Relaxed point defects in LiCu3TiSe4 (P-43m)

Each is one defect in a periodic cell, named by the atoms that it adds and removes. Nearby atoms may have rearranged, and its site needn't be the most stable one. Unless it was free, the lattice is the bulk crystal's, which may come from another functional.

Ti in place of one Se atom (Cu18Li6Se23Ti7, charge -5, atomic moments summing to 0.7 μB), relaxed in r2SCAN+rVV10:
54
Lattice="-5.6723 -5.6723 5.6723 -5.6723 5.6723 5.6723 -5.6723 0 -11.3445" pbc="T T T"
Se -7.012 -1.369 -9.88
Ti -5.336 0.334 -8.482
Cu -8.458 -0.043 -8.421
Se -9.93 -1.544 -7.073
Se -7.174 1.165 -6.748
Li -10.995 0.275 -5.664
Cu -8.452 2.943 -5.601
Cu -8.97 -3.326 -5.501
Li -5.891 -0.112 -5.107
Cu -11.164 -3.269 -4.232
Se -7.396 -1.733 -4.151
Se -9.785 1.637 -4.008
Ti -8.889 -3.234 -2.851
Ti -13.465 -2.913 -2.871
Cu -14.079 -0.044 -2.925
Ti -14.155 2.84 -2.857
Cu -8.607 -0.174 -2.767
Cu -2.873 0.016 -2.82
Ti -8.6 3.547 -2.804
Cu -5.829 -2.895 -2.705
Cu -11.378 2.895 -2.691
Se -15.398 -1.525 -1.588
Se -7.257 1.537 -1.505
Se -7.245 -4.326 -1.35
Se -10.037 -1.593 -1.438
Se -4.292 -1.425 -1.41
Se -12.886 1.418 -1.379
Se -10.213 4.233 -1.025
Li -11.19 0.106 -0.167
Li -16.566 0.165 -0.099
Cu -8.523 -2.788 -0.004
Li -5.681 0.323 0.026
Cu -8.528 2.816 0.059
Se -12.544 -1.334 1.303
Se -7.12 -1.392 1.43
Se -9.926 -4.162 1.524
Cu -14.536 0.175 1.521
Se -4.019 1.515 1.519
Se -7.129 4.232 1.483
Se -9.934 1.45 1.56
Cu -5.658 -2.831 2.758
Cu -5.628 2.831 2.786
Cu -11.392 -2.763 2.919
Ti -8.471 -2.815 2.859
Cu -8.493 0.025 2.911
Ti -8.535 2.875 2.877
Se -7.044 -4.257 4.18
Se -7.08 1.517 4.237
Se -9.836 -1.459 4.309
Li -11.379 0.015 5.649
Cu -8.313 -2.827 5.694
Cu -8.49 2.896 5.677
Se -6.944 -1.209 6.871
Se -9.866 1.443 7.067

Ti in place of one Se atom (Cu18Li6Se23Ti7, charge +5, atomic moments summing to 0.8 μB), loosely relaxed in r2SCAN+rVV10:
54
Lattice="-5.6723 -5.6723 5.6723 -5.6723 5.6723 5.6723 -5.6723 0 -11.3445" pbc="T T T"
Se -7.058 -1.343 -9.857
Ti -8.483 2.8 -8.458
Cu -8.469 0.017 -8.425
Se -9.916 -1.525 -7.055
Se -7.157 1.471 -6.969
Cu -8.249 -2.602 -5.774
Li -5.622 0.023 -5.552
Li -11.348 0.061 -5.603
Cu -8.505 2.925 -5.576
Se -12.683 -1.537 -4.171
Se -9.913 1.495 -4.184
Se -7.138 -1.458 -4.088
Cu -14.031 -0.049 -2.915
Ti -14.09 2.912 -2.89
Cu -5.655 -2.827 -2.783
Cu -8.537 0.026 -2.809
Cu -2.816 0.021 -2.833
Ti -8.514 2.835 -2.765
Cu -11.311 2.919 -2.825
Ti -8.523 -2.868 -2.744
Cu -5.668 2.845 -2.699
Cu -11.516 -2.547 -2.366
Se -4.198 -1.41 -1.404
Se -15.531 -1.341 -1.396
Se -12.817 1.436 -1.401
Se -7.146 1.434 -1.394
Se -9.9 4.239 -1.358
Se -7.081 -4.114 -1.337
Se -9.783 -1.419 -1.342
Li -5.66 0.044 0.022
Cu -8.493 -2.826 0.105
Li -11.309 0.002 0.128
Cu -8.529 2.801 0.057
Se -7.15 -1.369 1.495
Se -9.888 1.444 1.543
Se -4.187 1.433 1.531
Se -7.118 4.223 1.486
Se -9.885 -4.177 1.56
Se -12.761 -1.412 1.566
Cu -5.698 -2.739 2.742
Cu -5.655 2.845 2.827
Ti -8.496 -2.788 2.896
Ti -8.509 2.842 2.876
Cu -8.503 0.03 2.964
Cu -13.883 -0.151 3.238
Se -6.988 -4.211 4.294
Se -9.836 -1.472 4.343
Se -7.087 1.516 4.299
Li -6.754 4.571 4.615
Li -11.361 -0.06 5.688
Cu -8.492 2.9 5.714
Cu -8.466 -2.871 5.751
Se -9.884 1.433 7.2
Ti -10.049 1.272 9.962

Ti in place of one Li atom (Cu18Li5Se24Ti7, charge +3), loosely relaxed in r2SCAN+rVV10:
54
Lattice="-5.6723 -5.6723 5.6723 -5.6723 5.6723 5.6723 -5.6723 0 -11.3445" pbc="T T T"
Se -7.079 -1.384 -9.932
Cu -8.522 0.041 -8.49
Se -7.149 1.485 -7.102
Ti -11.345 -5.647 -5.667
Cu -8.484 -2.815 -5.698
Li -11.339 0.011 -5.674
Li -5.66 -0.008 -5.667
Cu -8.512 2.859 -5.639
Se -9.934 -4.254 -4.272
Se -7.129 -1.477 -4.216
Se -12.803 -1.445 -4.205
Se -9.899 1.455 -4.227
Cu -14.159 0.039 -2.856
Ti -14.184 -2.817 -2.825
Cu -11.366 -2.822 -2.807
Ti -8.498 -2.843 -2.834
Cu -8.52 -0.012 -2.848
Cu -2.842 -0.03 -2.836
Ti -8.495 2.823 -2.827
Cu -5.672 2.795 -2.813
Cu -11.309 2.851 -2.837
Se -7.137 -4.237 -1.474
Se -9.882 -1.486 -1.454
Se -4.24 -1.465 -1.463
Se -7.133 1.418 -1.452
Se -12.777 1.486 -1.479
Se -15.605 -1.378 -1.41
Se -9.879 4.212 -1.437
Cu -8.507 -2.87 0.001
Li -11.332 -0.005 0.004
Li -5.672 -0.002 -0.007
Cu -8.508 2.8 0.001
Se -7.131 4.214 1.437
Se -9.878 -4.236 1.477
Se -12.77 -1.462 1.463
Se -7.13 -1.477 1.451
Se -9.882 1.417 1.459
Se -4.239 1.489 1.485
Ti -8.508 -2.843 2.829
Cu -5.645 -2.812 2.802
Ti -2.825 -2.821 2.824
Cu -14.172 -0.03 2.836
Cu -11.34 2.795 2.818
Ti -8.513 2.822 2.825
Cu -5.702 2.855 2.846
Cu -8.494 -0.013 2.856
Se -9.878 -1.487 4.221
Se -4.205 -1.447 4.203
Se -7.115 1.455 4.233
Se -7.07 -4.255 4.264
Cu -8.506 2.856 5.642
Cu -8.52 -2.825 5.699
Li -11.348 -0.011 5.661
Se -9.868 1.482 7.108

Ti in place of one Li atom (Cu18Li5Se24Ti7, charge +2, atomic moments summing to 0.8 μB), loosely relaxed in r2SCAN+rVV10:
54
Lattice="-5.6723 -5.6723 5.6723 -5.6723 5.6723 5.6723 -5.6723 0 -11.3445" pbc="T T T"
Se -7.101 -1.41 -9.884
Ti -8.502 -2.827 -8.5
Cu -8.535 0.028 -8.478
Se -9.891 -1.454 -7.121
Se -7.147 1.482 -7.108
Ti -11.344 -5.656 -5.669
Cu -8.496 -2.829 -5.682
Li -11.339 0.018 -5.674
Li -5.671 -0.01 -5.673
Cu -8.51 2.856 -5.646
Se -9.918 -4.234 -4.212
Se -12.789 -1.452 -4.224
Se -7.13 -1.477 -4.215
Se -9.897 1.454 -4.224
Cu -2.853 -0.022 -2.852
Cu -11.36 -2.809 -2.801
Ti -8.496 -2.837 -2.815
Cu -8.515 -0.01 -2.846
Cu -11.318 2.833 -2.823
Ti -8.497 2.826 -2.827
Cu -5.671 2.803 -2.819
Se -7.124 -4.229 -1.452
Se -4.236 -1.462 -1.463
Se -12.787 1.467 -1.459
Se -9.883 -1.463 -1.444
Se -7.127 1.424 -1.45
Se -9.884 4.213 -1.437
Cu -8.507 -2.854 0.001
Li -11.339 -0.005 0.007
Li -5.665 -0.002 -0.01
Cu -8.508 2.807 0.001
Se -7.128 -1.456 1.442
Se -7.127 4.215 1.437
Se -9.892 -4.229 1.455
Se -12.774 -1.459 1.464
Se -9.887 1.422 1.456
Se -4.227 1.469 1.463
Ti -8.511 -2.837 2.811
Cu -5.651 -2.804 2.798
Cu -11.34 2.803 2.824
Ti -8.511 2.826 2.825
Cu -5.693 2.835 2.828
Cu -14.161 -0.022 2.853
Cu -8.499 -0.01 2.852
Se -7.09 -4.237 4.211
Se -9.879 -1.484 4.22
Se -7.116 1.454 4.229
Cu -8.505 2.854 5.649
Cu -8.51 -2.835 5.684
Li -11.338 -0.011 5.668
Se -9.868 1.48 7.113
Ti -8.507 -2.823 8.498
Cu -8.476 0.028 8.478
Se -9.911 -1.409 9.885

Ti in place of one Cu atom (Cu17Li6Se24Ti7, charge +3), loosely relaxed in r2SCAN+rVV10:
54
Lattice="-5.6723 -5.6723 5.6723 -5.6723 5.6723 5.6723 -5.6723 0 -11.3445" pbc="T T T"
Se -7.164 1.494 -7.156
Se -9.875 -1.421 -7.131
Cu -8.466 -2.744 -5.663
Li -5.587 0.022 -5.701
Cu -8.551 2.937 -5.687
Se -9.888 1.464 -4.259
Se -9.862 -4.173 -4.185
Se -7.014 -1.431 -4.243
Cu -8.467 0.002 -2.939
Ti -11.343 -2.78 -2.826
Ti -8.27 -2.831 -2.83
Cu -2.837 -0.013 -2.836
Ti -14.175 2.836 -2.833
Cu -11.343 2.832 -2.84
Ti -8.509 2.838 -2.848
Cu -14.219 -0.002 -2.745
Se -9.817 -1.448 -1.458
Se -7.135 1.441 -1.488
Se -4.199 -1.456 -1.434
Se -12.799 1.459 -1.421
Se -9.89 4.203 -1.448
Li -5.738 -0.061 -0.068
Cu -8.466 -2.921 -0.003
Li -11.356 0.043 0.043
Li -0.078 0.025 0.026
Cu -8.503 2.81 -0.009
Se -9.893 -4.226 1.448
Se -7.124 -1.474 1.442
Se -9.874 1.426 1.441
Se -4.32 1.42 1.427
Se -7.147 4.223 1.426
Se -12.809 -1.415 1.454
Cu -11.347 -2.837 2.823
Ti -8.505 -2.841 2.834
Cu -5.667 -2.838 2.848
Cu -8.511 -0.027 2.835
Cu -2.857 0.01 2.754
Cu -11.263 2.822 2.844
Ti -8.507 2.826 2.831
Cu -5.757 2.825 2.822
Ti -3.072 2.839 2.825
Cu -14.163 0.012 2.913
Se -7.126 -4.226 4.225
Se -9.891 -1.477 4.228
Se -12.703 1.42 4.242
Se -7.143 1.427 4.227
Se -4.334 4.242 4.232
Li -5.659 0.039 5.622
Cu -8.556 -2.922 5.675
Li -11.276 -0.058 5.73
Cu -8.516 2.81 5.675
Se -7.185 -1.457 7.132
Se -7.125 4.205 7.114
Se -9.882 1.441 7.156

One interstitial Li atom (Cu36Li13Se48Ti12, charge +1), relaxed in r2SCAN+rVV10:
109
Lattice="5.6723 11.3445 5.6723 5.6723 5.6723 -11.3445 -5.6723 11.3445 -5.6723" pbc="T T T"
Se 1.411 18.47 -15.563
Cu 0 14.176 -14.173
Ti 2.829 14.178 -14.177
Cu 2.842 17.016 -14.165
Se 1.454 15.567 -12.793
Se 4.212 24.129 -12.8
Li 0.009 11.349 -11.344
Cu -2.827 14.169 -11.343
Cu 2.848 14.191 -11.342
Li 0 17.022 -11.342
Cu 2.838 19.844 -11.345
Li 5.665 22.686 -11.346
Se 4.224 9.892 -9.902
Se 1.469 12.793 -9.9
Se -1.449 15.559 -9.892
Se 4.234 15.566 -9.892
Se 1.455 18.461 -9.897
Se 4.219 21.236 -9.899
Ti 2.841 8.497 -8.522
Cu 5.654 8.539 -8.476
Cu 2.851 11.342 -8.507
Ti -2.843 14.186 -8.515
Cu 0.035 14.211 -8.54
Ti 2.851 14.18 -8.506
Cu 5.677 14.175 -8.508
Ti 8.502 14.183 -8.51
Cu 2.844 17.016 -8.513
Cu 8.496 17.017 -8.516
Cu 0.007 19.847 -8.512
Ti 2.836 19.852 -8.51
Cu 5.669 19.856 -8.51
Cu 2.835 22.683 -8.507
Se 4.221 7.115 -7.127
Se 1.463 9.879 -7.134
Se 7.133 9.89 -7.125
Se -1.399 12.798 -7.131
Se 4.231 12.792 -7.121
Se 1.467 15.567 -7.119
Se 7.12 15.564 -7.121
Se 4.223 18.469 -7.124
Se 1.449 21.234 -7.122
Se 7.119 21.246 -7.127
Se 4.224 24.129 -7.122
Li 0.01 5.673 -5.673
Cu 2.851 8.507 -5.673
Li -2.833 11.342 -5.672
Li 0.15 11.347 -5.672
Li 5.68 11.346 -5.672
Cu -2.831 14.195 -5.674
Cu 2.858 14.186 -5.668
Cu 8.498 14.171 -5.672
Li 0.013 17.019 -5.682
Li 5.671 17.017 -5.682
Li 11.2 17.021 -5.674
Cu 2.838 19.857 -5.676
Cu 8.498 19.857 -5.679
Se 1.469 7.113 -4.222
Se -1.394 9.886 -4.218
Se 4.236 9.894 -4.224
Se 1.471 12.806 -4.211
Se 7.119 12.79 -4.214
Se 9.889 15.548 -4.214
Se -1.442 15.564 -4.226
Se 4.236 15.574 -4.214
Se 1.461 18.468 -4.22
Se 7.121 18.459 -4.228
Se 4.225 21.238 -4.223
Cu -0.027 19.816 -2.872
Cu 2.835 22.687 -2.852
Cu -0.001 2.842 -2.84
Cu 2.849 5.671 -2.827
Cu 0.035 8.472 -2.802
Ti 2.851 8.512 -2.84
Cu 2.855 11.345 -2.832
Ti -2.821 14.187 -2.834
Cu 0.009 14.184 -2.836
Ti 2.849 14.192 -2.828
Cu 5.676 14.181 -2.829
Ti 8.503 14.17 -2.829
Cu 2.839 17.017 -2.832
Cu 8.501 17.008 -2.835
Cu 5.676 19.848 -2.841
Ti 2.846 19.851 -2.842
Se -1.455 7.125 -1.455
Se 4.231 7.121 -1.452
Se -1.443 12.795 -1.455
Se 4.223 18.471 -1.451
Se 1.399 21.232 -1.456
Se 1.454 4.22 -1.448
Se 1.466 9.894 -1.446
Se 4.225 12.8 -1.444
Se 1.451 15.571 -1.447
Se 7.128 15.559 -1.439
Li -0.001 5.676 0
Cu 2.841 8.497 -0.003
Li 0.012 11.34 0.001
Li 5.67 11.339 -0.007
Cu 2.837 14.185 0
Cu 2.837 19.841 -0.001
Se 1.45 7.12 1.445
Se 4.216 9.893 1.443
Se 1.446 12.802 1.445
Se 4.226 15.572 1.446
Se 7.123 12.793 1.452
Se 1.451 18.47 1.45
Cu 2.833 5.67 2.822
Ti 2.827 14.192 2.825
Cu 2.838 17.018 2.831
Se 4.21 12.806 4.204

One interstitial Cu atom (Cu37Li12Se48Ti12, charge +1), relaxed in r2SCAN+rVV10:
109
Lattice="5.6723 11.3445 5.6723 5.6723 5.6723 -11.3445 -5.6723 11.3445 -5.6723" pbc="T T T"
Se 1.386 18.464 -15.568
Cu 0.003 14.181 -14.179
Se 4.208 12.792 -12.797
Se 1.46 15.575 -12.807
Se 4.205 24.124 -12.803
Li 0.006 11.346 -11.342
Cu 2.848 14.203 -11.346
Li 0.002 17.02 -11.347
Cu 2.839 19.835 -11.347
Li 5.666 22.691 -11.341
Se 4.215 9.893 -9.901
Se 1.472 12.798 -9.904
Se -1.455 15.562 -9.893
Se 4.236 15.57 -9.89
Se 1.453 18.46 -9.895
Se 7.117 18.474 -9.898
Se 4.216 21.233 -9.903
Cu 0.048 14.234 -8.561
Ti 2.83 8.497 -8.521
Cu -2.837 11.344 -8.479
Cu 2.847 11.344 -8.503
Ti -2.835 14.18 -8.51
Ti 2.853 14.182 -8.504
Cu 5.675 14.176 -8.507
Ti 8.496 14.184 -8.509
Cu 2.844 17.018 -8.512
Cu 8.492 17.018 -8.514
Cu 0.007 19.849 -8.512
Ti 2.833 19.854 -8.511
Cu 5.668 19.858 -8.51
Cu 2.836 22.684 -8.51
Cu 5.634 8.564 -8.449
Se 4.212 7.115 -7.125
Se 1.457 9.883 -7.131
Se 7.138 9.894 -7.122
Se -1.383 12.789 -7.125
Se 4.231 12.793 -7.119
Se 1.469 15.57 -7.116
Se 7.116 15.565 -7.12
Se 4.22 18.474 -7.122
Se 1.448 21.238 -7.124
Se 7.119 21.251 -7.133
Se 4.229 24.13 -7.128
Li 0.005 5.677 -5.678
Cu 2.846 8.51 -5.671
Cu -2.836 8.556 -5.673
Cu -2.84 11.342 -5.664
Li 0.126 11.349 -5.671
Li 5.68 11.349 -5.669
Cu -2.835 14.138 -5.675
Cu 2.859 14.188 -5.666
Cu 8.496 14.172 -5.672
Li 0.007 17.014 -5.677
Li 5.664 17.017 -5.682
Li 11.219 17.021 -5.676
Cu 2.838 19.865 -5.675
Cu 8.491 19.856 -5.679
Cu 2.845 25.505 -5.67
Se 1.472 7.106 -4.219
Se -1.371 9.894 -4.221
Se 4.235 9.894 -4.225
Se 1.469 12.804 -4.215
Se 7.117 12.792 -4.213
Se -1.453 15.546 -4.236
Se 4.231 15.578 -4.207
Se 9.886 15.553 -4.216
Se 1.465 18.464 -4.224
Se 7.112 18.461 -4.226
Se 4.217 21.246 -4.211
Cu -2.831 11.343 -2.872
Cu -0.045 19.792 -2.896
Cu 0 2.837 -2.837
Cu 2.846 5.667 -2.814
Cu 0.05 8.445 -2.776
Ti -2.83 8.513 -2.839
Ti 2.853 8.512 -2.84
Cu 2.853 11.346 -2.834
Ti -2.837 14.18 -2.839
Cu 0.002 14.179 -2.84
Ti 2.842 14.192 -2.827
Cu 5.674 14.183 -2.827
Ti 8.504 14.172 -2.829
Cu 2.835 17.019 -2.818
Cu 8.494 17.008 -2.836
Ti 2.832 19.856 -2.839
Cu 5.668 19.851 -2.837
Se 4.232 7.122 -1.451
Se -1.453 12.786 -1.469
Se 1.377 21.243 -1.453
Se 1.458 4.204 -1.438
Se 1.467 9.894 -1.445
Se 4.222 12.801 -1.445
Se 1.442 15.568 -1.446
Se 7.128 15.556 -1.434
Se 4.212 18.486 -1.441
Li 0 5.67 -0.002
Cu 2.84 8.495 -0.002
Li 0.009 11.346 -0.003
Li 5.67 11.345 -0.005
Cu 2.834 14.185 0
Se 1.446 7.121 1.444
Se 4.211 9.895 1.443
Se 4.229 15.569 1.445
Se 1.459 18.488 1.439
Se 7.128 12.786 1.464
Cu 2.833 5.667 2.81
Ti 2.827 14.192 2.825
Cu 2.835 17.021 2.817
Se 4.207 12.805 4.207

One Li vacancy (Cu36Li11Se48Ti12, charge -1), relaxed in r2SCAN+rVV10:
107
Lattice="5.6723 11.3445 5.6723 5.6723 5.6723 -11.3445 -5.6723 11.3445 -5.6723" pbc="T T T"
Se 1.45 15.565 -12.8
Li 0.001 17.02 -11.357
Cu 2.841 19.856 -11.352
Cu 2.837 14.184 -11.348
Se 4.225 9.889 -9.896
Se 1.452 12.795 -9.895
Se -1.446 15.566 -9.9
Se 4.227 15.568 -9.895
Se 1.454 18.469 -9.897
Se 4.227 21.239 -9.896
Ti 2.835 8.509 -8.512
Cu 5.679 8.485 -8.531
Cu 2.839 11.342 -8.51
Ti -2.837 14.182 -8.513
Cu -0.001 14.18 -8.506
Ti 2.837 14.184 -8.51
Cu 5.677 14.183 -8.506
Cu 2.838 17.018 -8.508
Cu 0.004 19.853 -8.507
Ti 2.84 19.858 -8.51
Cu 5.683 19.855 -8.51
Cu 2.838 22.697 -8.509
Cu 5.668 25.545 -8.534
Se 4.221 7.122 -7.131
Se 1.447 9.894 -7.122
Se 7.115 9.886 -7.129
Se -1.456 12.794 -7.127
Se 4.223 12.795 -7.125
Se 1.451 15.568 -7.119
Se 7.13 15.567 -7.121
Se 4.223 18.47 -7.125
Se 1.454 21.24 -7.121
Se 7.132 21.231 -7.113
Se 4.232 24.147 -7.133
Cu 2.84 8.508 -5.676
Li -0.008 11.347 -5.676
Li 5.689 11.349 -5.676
Cu -2.857 14.158 -5.669
Cu 2.839 14.181 -5.671
Cu 8.535 14.203 -5.668
Li -0.001 17.02 -5.659
Li 5.681 17.02 -5.675
Cu 8.533 19.829 -5.679
Cu 2.839 19.853 -5.667
Li 5.67 22.687 -5.681
Se 1.453 7.123 -4.223
Se -1.453 9.894 -4.225
Se 4.228 9.896 -4.224
Se -4.245 12.769 -4.248
Se 1.451 12.796 -4.221
Se 7.133 12.803 -4.231
Se -1.455 15.559 -4.232
Se 4.226 15.568 -4.221
Se 9.922 15.592 -4.248
Se 1.445 18.475 -4.215
Se 7.128 18.466 -4.224
Se 4.22 21.247 -4.218
Cu -2.858 11.349 -2.859
Ti -2.857 14.161 -2.859
Ti 8.531 14.205 -2.858
Cu 8.528 17.011 -2.861
Cu 2.837 5.67 -2.835
Ti -2.837 8.509 -2.84
Cu 0 8.512 -2.837
Ti 2.837 8.511 -2.838
Cu 2.838 11.346 -2.836
Cu -0.006 14.183 -2.834
Ti 2.836 14.186 -2.836
Cu 5.681 14.181 -2.835
Cu -2.831 17.011 -2.833
Cu 2.837 17.024 -2.836
Cu 5.668 19.847 -2.841
Cu 0.007 19.874 -2.813
Ti 2.818 19.877 -2.817
Cu 2.814 22.683 -2.819
Se 1.45 4.217 -1.451
Se -1.451 7.12 -1.454
Se 4.223 7.123 -1.452
Se -1.458 12.787 -1.46
Se 4.222 12.798 -1.452
Se 7.13 15.575 -1.456
Se -1.45 18.471 -1.453
Se 1.452 9.896 -1.448
Se 1.451 15.567 -1.449
Se 4.214 18.475 -1.444
Se 1.427 21.264 -1.426
Li 0.001 5.667 -0.003
Cu 2.84 8.512 0.002
Li 5.674 11.348 0.004
Li 0.002 11.359 -0.002
Cu 2.837 14.184 0.006
Cu 8.507 14.176 -0.007
Li 0.001 17.026 -0.003
Li 5.668 17.015 -0.008
Cu 2.813 19.875 -0.008
Se 1.452 7.119 1.449
Se 1.452 18.47 1.448
Se 4.227 9.894 1.454
Se 1.461 12.786 1.456
Se 7.125 12.794 1.451
Se 4.234 15.56 1.455
Ti 2.839 8.51 2.835
Cu 2.833 17.01 2.83
Cu 2.86 11.349 2.857
Ti 2.859 14.162 2.855
Cu 5.669 14.156 2.855
Se 4.248 12.769 4.244
